Relaxed structures from a DFT study of a free-standing (100) film of 6 cation layers cut from β (C2/m) Ga2O3; indexed on a 12.2 × 3.0 × 5.8 Å cell, 2×1 cell, with 1 × (O replaced by 2 Cl) on each face per 35 Å² cell

They can include metastable forms, forms that only their symmetry keeps from distorting, and reference structures, such as a clean host or a free molecule. Many lattices were held, and may come from another functional. Learned potentials proposed many of the starting structures, and made any amorphous part.

A film (4 Cl, 24 Ga and 34 O atoms), relaxed in r2SCAN+rVV10:
62
Lattice="6.0842 0 0 0 5.8131 0 0 0 34.9" pbc="T T F"
Cl 5.99 3.269 7.023
Cl 1.631 1.114 8.769
Ga 5.929 3.116 9.187
O 4.536 1.765 9.45
O 4.486 4.362 9.513
O 1.544 3.94 9.596
Ga 3.164 3.026 9.766
Ga 4.555 0.172 10.38
Ga 1.516 5.537 10.513
O 6.071 0.049 11.437
O 3.043 0.039 11.46
O 6.064 2.865 11.491
O 3.037 2.829 11.623
Ga 1.456 2.863 12.569
Ga 4.606 2.895 12.595
O 1.508 4.503 13.425
Ga 3.04 5.704 13.403
Ga 6.072 5.711 13.4
O 4.561 4.5 13.493
O 1.505 1.284 13.568
O 4.564 1.287 13.565
O 3.031 0.115 15.394
O 6.08 0.118 15.402
O 3.034 2.727 15.48
O 6.078 2.732 15.475
Ga 1.513 1.515 15.56
Ga 4.557 1.517 15.56
Ga 3.036 4.333 16.371
Ga 6.077 4.336 16.372
O 1.515 4.376 17.409
O 4.556 4.377 17.407
O 1.514 1.389 17.492
O 4.557 1.39 17.491
Ga 3.036 1.43 18.527
Ga 6.078 1.433 18.529
Ga 1.517 4.25 19.339
Ga 4.556 4.251 19.339
O 3.037 3.034 19.424
O 6.077 3.039 19.42
O 3.04 5.648 19.497
O 6.074 5.651 19.505
O 1.524 4.479 21.334
O 4.549 4.482 21.331
O 1.521 1.266 21.406
Ga 3.032 0.054 21.5
Ga 6.083 0.061 21.496
O 4.552 1.263 21.474
Ga 1.567 2.87 22.304
Ga 4.501 2.903 22.33
O 6.082 2.938 23.276
O 3.025 2.901 23.408
O 0.004 5.728 23.44
O 3.032 5.718 23.462
Ga 4.561 0.23 24.387
Ga 1.516 5.595 24.519
Ga 0.125 2.741 25.133
O 4.59 1.827 25.303
O 1.447 1.405 25.387
O 1.498 4.001 25.449
Ga 2.891 2.65 25.713
Cl 4.676 4.653 26.13
Cl 2.953 2.499 27.877
